Relaxed structures: Sr2AlNbO6

In Sr2AlNbO6, one Nb atom in 4 was replaced by Sc or Pt. All runs used one cell of 40 atoms, in which the atoms and the lattice relaxed.

Sc substituting for Nb in Sr2AlNbO6 (Fm-3m), 1 in 4, spin-polarized, relaxed in r2SCAN (VASP):
{"group": "Pm-3m", "cell": {"a": 7.819}, "sites": [["Al", "1a", 0, 0, 0], ["Al", "3c", 0, 0.5, 0.5], ["Nb", "3d", 0, 0, 0.5], ["O", "6e", 0, 0, 0.2458], ["O", "6f", 0.2356, 0.5, 0.5], ["O", "12h", 0, 0.2533, 0.5], ["Sc", "1b", 0.5, 0.5, 0.5], ["Sr", "8g", 0.2526, 0.2526, 0.2526]]}

Sc substituting for Nb in Sr2AlNbO6 (Fm-3m), 1 in 4, spin-polarized, relaxed in PBEsol (VASP) (doubtful):
{"group": "Pm-3m", "cell": {"a": 7.795}, "sites": [["Al", "1a", 0, 0, 0], ["Al", "3c", 0, 0.5, 0.5], ["Nb", "3d", 0, 0, 0.5], ["O", "6e", 0, 0, 0.246], ["O", "6f", 0.2364, 0.5, 0.5], ["O", "12h", 0, 0.2531, 0.5], ["Sc", "1b", 0.5, 0.5, 0.5], ["Sr", "8g", 0.2534, 0.2534, 0.2534]]}

Pt substituting for Nb in Sr2AlNbO6 (Fm-3m), 1 in 4, spin-polarized, relaxed in r2SCAN (VASP):
{"group": "Pm-3m", "cell": {"a": 7.778}, "sites": [["Al", "1a", 0, 0, 0], ["Al", "3c", 0, 0.5, 0.5], ["Nb", "3d", 0, 0, 0.5], ["O", "6e", 0, 0, 0.246], ["O", "6f", 0.2457, 0.5, 0.5], ["O", "12h", 0, 0.2555, 0.5], ["Pt", "1b", 0.5, 0.5, 0.5], ["Sr", "8g", 0.2525, 0.2525, 0.2525]]}

Pt substituting for Nb in Sr2AlNbO6 (Fm-3m), 1 in 4, spin-polarized, relaxed in PBEsol (VASP):
{"group": "Pm-3m", "cell": {"a": 7.756}, "sites": [["Al", "1a", 0, 0, 0], ["Al", "3c", 0, 0.5, 0.5], ["Nb", "3d", 0, 0, 0.5], ["O", "6e", 0, 0, 0.2461], ["O", "6f", 0.2463, 0.5, 0.5], ["O", "12h", 0, 0.2553, 0.5], ["Pt", "1b", 0.5, 0.5, 0.5], ["Sr", "8g", 0.2524, 0.2524, 0.2524]]}
